Relaxed surfaces of TlVO3 (Pbcm)

Miller indices refer to the conventional cell with roughly a = 5.1 Å, b = 11.1 Å, c = 5.7 Å. A slab's termination, or an adsorbate's site, needn't be the most stable one. Unless it was free, the lattice is the bulk crystal's, which may come from another functional.

A (100) slab (24 O, 8 Tl and 8 V atoms), relaxed in r2SCAN+rVV10:
40
Lattice="5.7155 0 0 0 11.0027 0 0 0 24.1549" pbc="T T F"
Tl 4.287 6.148 7.46
Tl 1.429 10.356 7.46
O 1.429 1.866 7.755
O 4.287 3.635 7.755
O 1.429 5.923 8.567
O 4.287 10.581 8.567
O 0 8.252 9.109
O 2.858 8.252 9.109
V 1.429 1.878 9.375
V 4.287 3.624 9.375
V 1.429 7.243 9.516
V 4.287 9.261 9.516
O 1.429 0.283 9.862
O 4.287 5.218 9.862
O 0 2.751 10.034
O 2.858 2.751 10.034
O 1.429 6.834 11.128
O 4.287 9.67 11.128
Tl 4.287 1.167 12.036
Tl 1.429 4.334 12.036
Tl 4.287 6.668 12.119
Tl 1.429 9.836 12.119
O 1.429 1.333 13.027
O 4.287 4.168 13.027
O 0 8.252 14.121
O 2.858 8.252 14.121
O 1.429 5.784 14.293
O 4.287 10.72 14.293
V 1.429 1.742 14.639
V 4.287 3.759 14.639
V 1.429 7.379 14.78
V 4.287 9.125 14.78
O 0 2.751 15.046
O 2.858 2.751 15.046
O 1.429 0.422 15.588
O 4.287 5.079 15.588
O 1.429 7.368 16.4
O 4.287 9.136 16.4
Tl 4.287 0.647 16.695
Tl 1.429 4.855 16.695

A (100) slab (24 O, 8 Tl and 8 V atoms), relaxed in r2SCAN+rVV10:
40
Lattice="5.7155 0 0 0 11.0027 0 0 0 25.4662" pbc="T T F"
Tl 4.287 1.112 7.616
Tl 1.429 4.39 7.616
O 1.429 1.773 8.384
O 4.287 3.729 8.384
O 1.429 5.793 9.59
O 4.287 10.711 9.59
O 0 8.252 9.676
O 2.858 8.252 9.676
V 1.429 1.808 10.047
V 4.287 3.693 10.047
V 1.429 7.334 10.21
V 4.287 9.17 10.21
O 0 2.751 10.607
O 2.858 2.751 10.607
O 1.429 0.319 10.689
O 4.287 5.182 10.689
O 1.429 7.24 11.861
O 4.287 9.264 11.861
Tl 4.287 1.076 12.5
Tl 1.429 4.426 12.5
Tl 4.287 6.577 12.966
Tl 1.429 9.927 12.966
O 1.429 1.739 13.606
O 4.287 3.763 13.606
O 1.429 5.821 14.778
O 4.287 10.683 14.778
O 0 8.252 14.859
O 2.858 8.252 14.859
V 1.429 1.832 15.256
V 4.287 3.669 15.256
V 1.429 7.31 15.419
V 4.287 9.194 15.419
O 0 2.751 15.79
O 2.858 2.751 15.79
O 1.429 0.291 15.876
O 4.287 5.21 15.876
O 1.429 7.274 17.083
O 4.287 9.23 17.083
Tl 4.287 6.613 17.85
Tl 1.429 9.891 17.85

A (010) slab (24 O, 8 Tl and 8 V atoms), relaxed in r2SCAN+rVV10:
40
Lattice="5.1253 0 0 0 5.7155 0 0 0 38.6961" pbc="T T F"
Tl 0.013 1.429 7.753
O 2.839 1.429 8.577
O 0.632 1.429 10.069
V 2.293 1.429 10.152
O 2.881 0.029 11.043
O 2.881 2.829 11.043
V 2.364 4.287 11.987
O 0.738 4.287 12.155
Tl 4.74 1.429 12.775
O 3.029 4.287 13.481
O 2.13 1.429 14.146
Tl 0.345 4.287 14.893
O 4.398 1.429 15.56
V 2.751 1.429 15.659
O 2.181 0 16.597
O 2.181 2.858 16.597
V 2.758 4.287 17.534
O 4.405 4.287 17.625
Tl 0.327 1.429 18.28
O 2.144 4.287 19.049
O 2.981 1.429 19.647
Tl 4.798 4.287 20.416
O 0.721 1.429 21.071
V 2.368 1.429 21.163
O 2.945 0 22.1
O 2.945 2.858 22.1
V 2.374 4.287 23.037
O 0.727 4.287 23.137
Tl 4.78 1.429 23.803
O 2.995 4.287 24.551
O 2.096 1.429 25.215
Tl 0.385 4.287 25.922
O 4.387 1.429 26.541
V 2.761 1.429 26.71
O 2.244 2.886 27.653
O 2.244 5.687 27.653
V 2.832 4.287 28.544
O 4.494 4.287 28.627
O 2.287 4.287 30.119
Tl 5.112 4.287 30.943

A (120) slab (36 O, 12 Tl and 12 V atoms), relaxed in r2SCAN+rVV10 with the first 24 atoms held:
60
Lattice="5.7155 0 0 0 15.0377 0 0 0 26.1416" pbc="T T F"
O 1.429 4.269 11.03
O 1.429 9.768 11.095
O 4.287 8.763 11.296
O 4.287 14.263 11.362
O 1.429 1.682 11.704
Tl 1.429 6.963 12.105
V 1.429 3.207 12.294
O 4.287 5.759 12.419
V 1.429 10.464 12.574
Tl 1.429 14.035 12.584
O 0 11.543 12.787
O 2.858 11.543 12.787
O 0 3.495 13.355
O 2.858 3.495 13.355
Tl 4.287 1.003 13.557
V 4.287 4.574 13.567
O 1.429 9.279 13.723
V 4.287 11.831 13.848
Tl 4.287 8.075 14.037
O 4.287 13.355 14.438
O 1.429 0.775 14.78
O 1.429 6.274 14.845
O 4.287 5.27 15.046
O 4.287 10.769 15.112
O 1.429 7.603 7.301
O 1.429 12.836 7.531
O 1.429 5.031 8.124
Tl 1.429 10.16 8.173
V 1.429 6.605 8.575
O 4.287 9.276 8.691
V 1.429 13.707 8.896
Tl 1.429 2.353 9.011
O 0.008 14.814 9.004
O 2.85 14.814 9.004
O 2.871 6.966 9.64
O 5.702 6.966 9.64
V 4.287 8.068 9.808
Tl 4.287 4.597 9.893
V 4.287 0.152 9.985
O 1.429 12.643 10.166
Tl 4.287 11.48 10.332
O 4.287 1.763 10.355
Tl 1.429 3.558 15.81
O 1.429 13.275 15.787
O 4.287 2.395 15.976
Tl 1.429 10.441 16.248
V 1.429 14.886 16.157
V 1.429 6.969 16.334
O 0.013 8.071 16.502
O 2.845 8.071 16.502
O 2.866 0.224 17.138
O 5.708 0.224 17.138
Tl 4.287 12.684 17.131
V 4.287 1.331 17.246
O 1.429 5.762 17.451
V 4.287 8.433 17.567
Tl 4.287 4.878 17.969
O 4.287 10.007 18.017
O 4.287 2.202 18.611
O 4.287 7.435 18.84

A (110) slab (36 O, 12 Tl and 12 V atoms), relaxed in r2SCAN+rVV10 with the first 30 atoms held:
60
Lattice="5.7155 0 0 0 12.1379 0 0 0 30.3714" pbc="T T F"
O 1.429 3.429 11.926
Tl 1.429 6.324 12.116
V 4.287 11.492 12.27
O 4.287 0.987 12.36
O 4.287 5.276 12.786
O 1.429 9.026 12.939
O 1.429 1.178 13.366
V 1.429 2.81 13.456
Tl 4.287 7.978 13.61
O 4.287 10.873 13.8
V 4.287 4.503 14.245
O 0 3.412 14.376
O 2.858 3.412 14.376
O 1.429 6.516 14.935
Tl 1.429 11.034 15.033
Tl 4.287 1.104 15.338
O 4.287 5.622 15.436
O 0 8.726 15.995
O 2.858 8.726 15.995
V 1.429 7.635 16.127
O 1.429 1.265 16.572
Tl 1.429 4.16 16.762
V 4.287 9.328 16.916
O 4.287 10.96 17.005
O 4.287 3.112 17.432
O 1.429 6.862 17.585
O 1.429 11.151 18.012
V 1.429 0.646 18.102
Tl 4.287 5.814 18.256
O 4.287 8.709 18.445
O 1.429 5.841 7.419
Tl 1.429 8.374 7.672
O 4.287 7.749 8.355
O 1.429 3.493 8.808
V 1.429 5.126 8.886
V 4.287 6.864 9.724
O 2.876 5.709 9.821
O 5.697 5.709 9.821
O 1.429 8.703 10.272
Tl 1.429 1.161 10.544
Tl 4.287 3.554 10.718
O 4.287 7.843 11.034
O 0.027 10.937 11.376
O 2.83 10.937 11.376
V 1.429 9.813 11.484
V 4.287 2.325 18.888
O 2.885 1.201 18.996
O 5.688 1.201 18.996
O 1.429 4.295 19.337
Tl 1.429 8.584 19.653
Tl 4.287 10.977 19.827
O 4.287 3.435 20.1
V 1.429 5.274 20.647
O 0.018 6.428 20.55
O 2.839 6.428 20.55
V 4.287 7.012 21.486
O 4.287 8.645 21.564
O 1.429 4.389 22.016
Tl 4.287 3.764 22.699
O 4.287 6.296 22.952

A (130) slab (48 O, 16 Tl and 16 V atoms), relaxed in r2SCAN+rVV10 with the first 36 atoms held:
80
Lattice="5.7155 0 0 0 18.907 0 0 0 28.7975" pbc="T T F"
O 4.287 14.11 11.919
Tl 1.429 15.352 11.85
Tl 4.287 9.223 12.092
O 4.287 6.416 12.422
O 0 11.705 12.388
O 2.858 11.705 12.388
O 4.287 3.747 12.57
V 4.287 12.721 12.81
V 1.429 18.691 13.005
O 1.429 8.757 13.245
O 0 0.799 13.427
O 2.858 0.799 13.427
O 1.429 6.088 13.393
Tl 1.429 3.281 13.723
O 1.429 17.301 13.896
Tl 4.287 16.059 13.965
V 1.429 7.465 14.273
O 4.287 13.109 14.397
O 1.429 14.134 14.4
V 4.287 0.871 14.524
Tl 1.429 11.184 14.833
O 4.287 9.942 14.902
Tl 4.287 5.055 15.074
O 4.287 2.248 15.405
O 0 7.537 15.37
O 2.858 7.537 15.37
O 4.287 18.486 15.552
V 4.287 8.553 15.792
V 1.429 14.523 15.988
O 1.429 4.589 16.228
O 1.429 1.92 16.375
O 0 15.538 16.41
O 2.858 15.538 16.41
Tl 1.429 18.02 16.706
Tl 4.287 11.891 16.947
O 1.429 13.133 16.878
O 1.429 14.493 7.442
O 1.429 17.189 7.413
Tl 1.429 12.195 7.869
V 1.429 15.872 8.362
O 1.429 3.373 8.567
Tl 1.429 0.479 8.713
O 4.287 18.312 9.026
O 0.024 15.939 9.484
O 2.833 15.939 9.484
V 4.287 16.9 9.882
V 1.429 3.86 10.102
O 1.429 12.89 10.235
O 0.015 4.942 10.482
O 2.842 4.942 10.482
O 1.429 10.225 10.462
Tl 1.429 7.254 10.945
Tl 4.287 1.182 11.006
O 1.429 2.514 11.062
V 1.429 11.629 11.3
O 1.429 18.317 11.421
V 4.287 5.017 11.53
O 4.287 17.318 11.484
V 1.429 3.319 17.267
O 1.429 9.926 17.313
O 4.287 8.926 17.376
V 4.287 15.615 17.497
O 4.287 5.822 17.736
Tl 1.429 7.154 17.792
Tl 4.287 1.082 17.853
O 2.873 3.394 18.316
O 5.7 3.394 18.316
O 4.287 17.018 18.336
O 4.287 14.353 18.562
V 4.287 4.476 18.695
V 1.429 10.343 18.916
O 2.882 11.304 19.314
O 5.691 11.304 19.314
O 1.429 8.932 19.771
Tl 4.287 7.857 20.084
O 4.287 4.963 20.23
V 4.287 11.372 20.435
Tl 4.287 15.048 20.929
O 4.287 10.054 21.384
O 4.287 12.751 21.356
